Relaxed structures: amorphous C79H21 at 2.171 g/cm³

A learned potential made each cell by melting and quenching, and DFT then relaxed it at 0 K.

A cell of the glass, at a fixed density (C91H24), relaxed in r2SCAN+rVV10:
115
Lattice="9.4894 0 0 0 9.4894 0 0 0 9.4894" pbc="T T T"
H 8.286 2.339 0.064
H 2.239 2.792 0.24
C 6.617 3.913 0.247
H 1.938 8.7 0.233
H 4.722 5.78 0.271
H 6.646 7.593 0.255
C 1.603 1.935 0.355
C 1.144 5.789 0.427
C 5.513 2.994 0.603
C 5.951 1.524 0.824
H 4.435 8.809 0.972
C 8.596 5.134 1.123
C 0.085 0.489 1.279
C 7.368 4.427 1.306
H 3.271 2.371 1.447
C 1.207 1.25 1.549
C 1.395 5.581 1.737
H 7.368 8.712 1.651
C 4.857 3.641 1.862
C 5.471 0.817 2.041
H 9.105 7.16 1.986
C 4.651 9.129 1.985
C 3.654 3.067 2.158
C 8.684 6.192 2.168
C 0.154 5.04 2.346
C 2.365 6.425 2.319
C 6.801 4.818 2.539
C 9.139 9.336 2.501
C 3.139 7.342 2.58
C 7.875 8.838 2.61
H 6.611 2.404 2.757
C 5.516 4.455 2.836
C 1.635 1.021 2.902
C 3.995 8.399 2.941
C 6.137 1.474 3.05
C 7.631 5.905 3.206
C 0.749 0.075 3.487
C 3.285 2.902 3.463
H 5.774 6.91 3.496
C 2.543 1.716 3.736
C 9.361 4.457 3.695
H 4.032 5.586 3.77
C 7.164 8.369 3.783
C 6.795 6.935 3.906
H 9.095 2.381 3.976
H 1.241 2.957 3.993
H 4.068 8.632 4.004
C 4.774 4.864 4.12
C 0.259 3.188 4.336
C 8.428 5.215 4.271
C 6.433 1.12 4.384
C 3.967 3.637 4.505
C 6.607 9.227 4.702
H 2.892 6.425 4.816
H 8.902 7.63 4.781
C 1.044 8.98 4.751
C 2.574 1.306 5.035
H 6.788 3.083 5.128
C 0.356 7.845 5.265
C 6.695 2.031 5.367
C 5.447 5.518 5.44
C 6.74 6.386 5.353
C 2.042 0.136 5.53
H 1.282 5.035 5.503
C 8.006 5.48 5.648
C 0.335 3.246 5.848
C 3.956 3.183 5.762
C 3.231 6.635 5.821
C 6.363 8.825 6.038
C 3.029 2.137 6.142
H 5.744 4.684 6.08
H 7.651 4.595 6.187
C 4.446 6.311 6.272
C 0.735 7.022 6.265
C 0.71 4.668 6.38
C 6.819 7.473 6.382
H 4.57 3.602 6.533
H 7.895 7.665 6.487
C 1.669 2.755 6.63
C 6.873 1.565 6.694
C 9.268 5.885 6.664
C 2.602 0.005 6.848
C 2.213 7.02 6.829
C 9.11 2.403 6.903
C 6.427 0.265 7.046
C 3.326 1.154 7.208
C 1.791 4.075 7.202
C 0.782 2.017 7.529
C 7.92 2 7.499
C 4.86 6.713 7.731
C 6.382 6.977 7.718
C 2.591 8.288 7.653
C 2.734 4.648 7.958
C 2.362 6.082 8.006
C 7.16 5.776 8.127
C 4.086 8.127 8.117
C 8.632 6.119 8.201
C 4.151 1.345 8.339
C 3.953 4.12 8.532
C 4.743 9.288 8.498
C 6.281 9.305 8.516
C 8.49 7.667 8.592
C 6.363 4.891 8.724
C 6.949 7.946 8.744
C 0.873 1.456 8.813
C 4.892 5.345 8.761
C 0.018 8.547 8.778
C 8.024 1.487 8.923
C 4.472 2.771 8.872
H 0.006 4.251 8.909
C 1.542 8.142 8.864
C 1.809 6.676 9.052
C 9.27 0.511 9.284
C 9.34 5.256 9.334
C 6.743 0.927 9.376

A cell of the glass, at a fixed density (C90H24), relaxed in r2SCAN+rVV10:
114
Lattice="9.4553 0 0 0 9.4553 0 0 0 9.4553" pbc="T T T"
C 4.521 3.568 0.049
H 7.055 1.342 0.055
C 2.056 2.992 0.188
C 7.701 4.729 0.193
C 6.433 7.484 0.266
C 7.114 2.357 0.466
C 0.637 2.719 0.456
H 3.093 6.42 0.621
C 5.361 8.29 0.55
C 6.313 5.012 0.793
H 1.616 7.334 0.812
C 2.707 7.431 0.768
C 5.569 2.773 0.9
C 3.148 3.482 0.865
C 4.81 1.466 1.031
H 1.074 9.329 1.108
C 6.634 6.466 1.307
H 0.141 4.866 1.417
C 8.527 5.061 1.471
H 8.691 7.329 1.541
C 0.045 2.157 1.602
C 8.091 2.157 1.742
C 8.08 6.47 1.813
C 5.822 3.909 1.91
C 1.494 0.262 2.029
C 4.946 0.602 2.047
C 4.771 8.536 1.963
C 3.271 7.915 2.131
C 3.212 4.091 2.162
C 4.554 4.603 2.387
C 1.048 1.523 2.501
C 6.013 6.582 2.718
H 8.419 8.589 2.705
C 2.488 9.072 2.699
C 4.713 5.849 2.834
H 5.406 1.001 2.942
C 7.896 4.737 2.887
C 7.72 2.434 3.077
C 6.843 3.662 3.064
C 2.249 4.465 3.153
C 7.443 6.155 3.192
C 5.554 7.956 3.165
C 3.572 6.707 3.321
C 1.702 2.178 3.517
H 8.743 4.541 3.513
C 7.835 9.099 3.453
C 6.552 8.892 3.707
C 1.349 3.569 3.816
C 2.979 0.187 3.915
H 1.174 8.108 3.872
H 6.387 3.809 4.043
C 2.537 5.665 4.018
H 7.769 6.556 4.136
H 4.609 3.725 4.178
C 2.766 1.56 4.263
C 8.449 1.933 4.292
C 4.407 7.584 4.262
C 8.521 0.539 4.395
H 6.17 0.108 4.459
C 0.644 7.387 4.465
C 1.1 6.102 4.555
C 3.801 8.86 4.694
C 0.472 3.831 4.893
C 3.696 2.183 5.182
C 4.107 3.661 5.155
C 9.208 2.591 5.334
C 3.267 4.977 5.274
C 0.239 5.2 5.298
H 6.079 6.579 5.258
C 9.128 7.896 5.329
C 9.184 9.342 5.415
C 5.108 6.985 5.545
C 4.508 9.378 5.758
C 4.61 1.352 5.903
H 2.437 4.746 5.932
C 5.104 4.172 6.177
C 4.349 5.661 6.175
C 8.648 5.711 6.209
C 5.41 8.368 6.243
C 8.433 7.145 6.287
H 1.308 6.941 6.405
C 0.482 0.47 6.468
C 0.355 1.89 6.45
C 5.803 1.822 6.596
C 6.095 3.314 6.752
C 6.572 8.845 6.858
C 6.703 0.821 7.025
H 0.963 3.783 7.138
C 1.754 7.622 7.08
C 7.955 5.013 7.295
C 7.551 7.778 7.29
C 1.353 9.038 7.324
H 7.636 1.155 7.46
C 7.313 3.709 7.481
C 0.844 2.775 7.573
H 2.967 3.062 7.65
C 3.617 5.898 7.574
H 2.933 5.053 7.719
C 2.856 7.216 7.759
H 4.896 9.008 8.082
C 2.237 2.512 8.245
H 5.34 6.713 8.322
C 2.243 9.396 8.327
H 4.399 3.112 8.533
C 7.832 5.733 8.519
C 4.738 5.856 8.499
C 7.341 7.099 8.511
C 2.841 1.167 8.644
C 9.332 2.912 8.769
C 7.829 3.311 8.905
C 3.088 8.213 8.863
C 4.448 8.957 9.059
C 5.137 4.915 9.341
C 4.026 0.905 9.37

A cell of the glass, at a fixed density (C90H24), relaxed in r2SCAN+rVV10:
114
Lattice="9.4553 0 0 0 9.4553 0 0 0 9.4553" pbc="T T T"
H 6.655 4.147 0.048
C 8.178 7.076 0.064
C 5.471 0.72 0.224
C 8.124 0.021 0.295
C 2.179 1.04 0.285
H 3.751 7.859 0.302
H 1.075 8.171 0.292
C 6.973 0.783 0.429
C 0.831 1.278 0.512
C 7.318 2.187 0.53
C 3.189 1.729 1.004
C 4.575 1.182 1.142
C 3.923 5.752 1.09
C 5.235 6.514 1.125
C 8.324 8.167 1.051
C 0.369 2.395 1.218
C 3.933 7.272 1.189
C 8.427 2.689 1.351
H 9.265 8.188 1.6
C 2.723 2.873 1.651
C 1.364 3.277 1.658
H 7.521 8.085 1.794
H 5.912 6.493 1.971
H 4.935 1.222 2.168
C 8.113 3.639 2.297
C 0.967 4.512 2.251
C 3.365 5.159 2.379
C 1.887 5.524 2.523
C 3.551 7.963 2.466
C 3.468 3.664 2.607
C 9.061 4.627 2.615
H 6.179 2.856 2.784
H 5.562 8.403 2.811
H 1.411 1.533 2.866
C 1.418 6.769 3.014
C 2.185 7.995 3.027
H 7.801 0.668 3.197
H 3.875 5.689 3.175
C 4.548 8.479 3.196
C 6.985 3.426 3.25
C 8.649 5.709 3.384
C 0.093 6.763 3.576
C 1.647 9.091 3.729
H 6.186 1.011 3.815
C 1.866 1.154 3.767
C 3.675 3.005 3.78
C 6.453 4.655 3.885
C 7.325 5.753 3.936
C 3.247 1.647 4.018
C 7.244 1.061 4.056
C 7.65 2.488 4.321
H 0.008 3.668 4.533
C 9.193 7.768 4.484
C 5.277 4.734 4.603
C 0.571 8.847 4.595
C 4.434 8.983 4.565
C 6.953 6.858 4.71
C 4.045 0.872 4.843
C 9.088 2.676 4.766
H 7.425 0.412 4.913
C 0.858 1.739 5.028
C 4.269 3.698 4.951
C 4.833 5.935 5.178
C 5.659 7.022 5.175
C 8.003 7.604 5.282
C 0.397 0.42 5.543
C 5.04 8.267 5.54
C 3.132 4.488 5.573
C 3.52 5.821 5.75
C 7.941 2.832 5.791
C 4.685 1.45 5.992
C 4.803 2.83 6.066
C 1.947 3.966 6.054
C 1.532 2.519 6.21
H 7.729 1.938 6.372
H 2.398 1.928 6.531
C 2.768 6.726 6.565
C 8.067 4.061 6.672
C 1.105 4.871 6.723
C 8.161 7.532 6.666
C 0.073 0.155 6.835
C 4.654 8.568 6.933
C 1.461 6.221 6.968
C 4.939 0.609 7.093
C 7.147 5.052 7.06
C 5.348 3.404 7.194
C 3.243 7.947 7.151
C 9.242 8.206 7.26
C 0.504 2.552 7.362
C 9.437 4.071 7.425
C 5.764 4.801 7.386
C 7.701 6.347 7.577
H 5.314 8.058 7.642
C 0.022 1.268 7.773
C 0.635 7.102 7.927
H 3.242 0.941 7.984
C 2.506 8.477 8.238
C 5.36 1.211 8.275
C 5.7 2.591 8.276
C 5.076 5.504 8.411
C 9.002 6.283 8.523
C 2.636 0.31 8.604
H 2.927 5.191 8.626
C 9.318 4.817 8.776
C 7.023 6.791 8.836
C 1.572 7.598 8.974
C 9.237 0.738 9.132
C 3.856 5.028 9.181
C 5.77 6.417 9.22
C 6.52 3.091 9.343
H 3.912 3.95 9.349
H 0.823 4.728 9.284
H 8.554 4.385 9.406
H 2.062 6.751 9.446

A cell of the glass, at a fixed density (C91H24), relaxed in r2SCAN+rVV10:
115
Lattice="9.4894 0 0 0 9.4894 0 0 0 9.4894" pbc="T T T"
C 8.739 0.717 0.112
H 2.489 1.771 0.173
C 2.855 6.372 0.185
C 6.659 3.507 0.429
C 6.926 5.002 0.429
C 2.947 2.717 0.459
H 4.291 4.801 0.607
C 8.419 5.056 0.71
C 1.495 6.079 0.731
H 3.58 6.896 0.801
C 6.851 7.356 0.775
H 5.73 0.525 0.929
C 6.577 1.216 1.041
C 1.586 9.219 1.176
C 6.061 2.613 1.297
C 6.469 6.055 1.328
H 3.58 0.41 1.374
H 7.164 8.187 1.379
C 8.778 0.438 1.489
C 3.768 2.736 1.493
H 3.435 8.192 1.594
H 5.464 8.424 1.792
C 2.952 9.128 1.836
C 9.152 4.981 1.926
C 0.955 5.591 1.941
C 0.51 0.029 2.007
C 7.508 0.738 2.165
C 4.858 2.69 2.225
C 5.746 5.863 2.406
H 0.668 2.519 2.502
H 5.415 4.873 2.658
C 5.312 8.226 2.84
H 0.628 0.021 3.077
C 8.93 4.209 3.21
C 5.408 6.958 3.239
C 1.653 5.459 3.269
C 0.56 3.149 3.398
C 3.168 9.263 3.431
C 7.056 0.585 3.471
C 4.719 9.361 3.519
C 1.83 3.977 3.583
H 1.531 8.083 3.595
C 5.561 0.925 3.72
C 4.888 2.299 3.745
C 2.663 6.376 3.964
H 8.056 8.25 4.005
C 2.49 0.993 4.058
H 6.167 4.063 4.147
C 2.515 7.985 4.058
C 2.926 3.508 4.212
C 8.348 4.683 4.347
H 7.755 5.595 4.31
C 3.43 2.089 4.433
C 3.881 5.701 4.445
C 4.027 4.373 4.469
C 5.002 6.549 4.538
C 7.74 9.185 4.481
C 0.434 2.268 4.645
C 5.303 3.566 4.586
C 1.383 6.012 4.707
C 1.275 1.188 4.94
H 0.181 7.877 4.985
H 1.455 5.188 5.404
H 6.259 7.862 5.414
C 0.923 7.268 5.492
C 8.496 4.004 5.623
C 5.483 7.156 5.627
C 2.242 7.993 5.594
C 9.085 2.761 5.669
C 3.888 1.645 5.856
C 7.843 9.223 5.858
H 6.865 1.562 5.964
C 5.577 3.331 6.045
H 2.924 7.248 5.965
C 1.176 0.61 6.323
C 3.523 0.506 6.529
C 7.528 0.992 6.606
C 5.019 2.227 6.562
C 2.296 9.155 6.639
C 6.308 4.298 6.845
C 0.444 6.854 6.801
C 4.798 7.333 6.805
C 7.792 8.072 6.825
C 8.728 1.973 6.899
H 2.206 4.331 7.045
C 7.836 4.324 6.952
C 8.499 6.897 7.037
C 0.316 0.996 7.323
C 4.625 0.179 7.381
C 5.276 8.505 7.415
C 3.846 6.574 7.535
H 1.629 2.682 7.654
C 5.722 5.112 7.727
C 5.399 1.346 7.772
C 8.119 3.075 7.786
C 2.158 3.603 7.844
C 8.072 5.685 7.835
C 1.263 6.573 7.861
C 6.708 8.479 7.873
C 6.823 0.678 7.953
C 4.344 5.439 8.056
C 2.413 8.653 8.24
C 2.628 7.095 8.28
C 6.745 5.836 8.531
H 3.356 9.065 8.607
C 0.304 0.45 8.703
H 5.025 1.802 8.694
C 7.506 2.763 8.949
C 6.714 7.347 8.938
C 2.783 3.807 9.015
C 8.969 5.52 9.031
C 0.717 6.042 9.061
C 7.431 1.288 9.231
C 1.407 9.221 9.226
C 3.6 5.038 9.286

A cell of the glass, at a fixed density (C90H24), relaxed in r2SCAN+rVV10:
114
Lattice="9.4553 0 0 0 9.4553 0 0 0 9.4553" pbc="T T T"
C 4.402 4.22 0.017
C 4.074 7.717 0.096
C 3.355 1.831 0.302
C 0.695 0.06 0.813
C 3.44 0.51 0.776
H 0.236 4.248 0.757
C 7.416 1.447 0.901
C 8.585 6.755 0.896
C 0.562 1.573 1.044
C 1.627 6.45 0.99
C 6.456 8.087 0.977
C 2.936 2.846 1.228
C 3.66 4.041 1.228
H 7.888 4.481 1.167
C 4.94 7.633 1.308
C 0.417 7.121 1.374
C 5.079 6.089 1.468
C 7.261 6.944 1.509
H 6.648 9.018 1.51
H 6.547 1.342 1.561
C 8.58 1.511 1.605
H 6.401 3.77 1.683
C 0.619 8.526 1.772
C 6.527 5.874 1.908
C 1.684 2.411 1.984
C 7.154 4.502 1.977
C 3.798 5.378 2.124
C 2.449 6.186 2.062
C 3.62 0.181 2.234
H 1.134 3.327 2.163
C 4.325 8.458 2.475
H 0.159 4.896 2.593
H 5.272 2.98 2.842
C 8.587 1.235 3.09
C 7.866 3.992 3.222
C 0.378 8.473 3.177
C 2.137 1.941 3.33
C 9.199 4.213 3.337
C 3.139 0.929 3.435
C 1.909 6.445 3.416
H 9.409 1.838 3.486
C 4.056 5.418 3.682
C 8.896 9.329 3.662
C 0.701 7.222 3.814
C 4.596 8.077 3.817
C 7.474 1.66 3.938
C 5.52 3.109 3.896
C 7.041 3.066 4.13
C 4.772 6.718 4.156
C 2.744 5.823 4.291
H 5.144 2.215 4.379
C 1.626 2.655 4.448
C 0.687 3.791 4.43
C 4.782 4.292 4.528
C 3.72 0.676 4.772
C 8.097 9.053 4.805
C 7.22 0.769 4.922
C 4.643 9.014 4.915
C 9.29 6.918 4.959
H 3.994 3.854 5.154
C 5.467 6.443 5.296
C 5.729 5.066 5.393
H 2.617 5.798 5.365
C 8.321 7.875 5.512
C 7.398 3.369 5.633
C 0.522 4.537 5.595
C 9.148 5.713 5.62
C 2.032 2.195 5.743
H 8.473 3.321 5.658
C 3.17 1.383 5.924
C 6.921 4.726 5.862
H 2.457 8.691 5.95
C 6.058 7.406 6.101
C 5.496 8.652 6.07
C 6.637 1.175 6.174
C 7.886 5.694 6.459
C 6.984 2.395 6.686
C 7.452 7.165 6.652
H 3.544 7.507 6.654
H 0.65 0.018 6.833
C 1.246 2.634 6.885
C 0.796 3.956 6.884
C 2.787 8.251 6.885
C 6.122 0.173 6.96
H 2.772 5.547 7.342
H 0.477 6.498 7.341
H 1.933 7.736 7.296
C 3.511 1.124 7.385
H 4.694 3.813 7.395
H 8.057 5.236 7.429
C 0.718 0.434 7.831
C 3.276 9.296 7.842
C 0.89 1.824 7.974
C 7.116 2.495 8.074
C 0.421 4.522 8.119
C 7.536 7.359 8.229
C 6.519 0.129 8.321
C 4.289 3.435 8.33
C 0.356 6.017 8.311
C 2.812 6.032 8.314
C 3.745 2.142 8.416
H 7.393 3.437 8.534
H 0.492 8.059 8.728
C 7.034 1.358 8.9
H 5.982 5.598 8.935
C 4.019 6.525 8.901
C 6.764 8.284 8.95
C 0.595 9.1 8.914
C 1.677 6.181 9.036
C 8.54 6.574 8.973
C 0.581 2.385 9.218
C 3.538 8.98 9.222
C 0.406 3.748 9.27
C 5.016 5.565 9.449
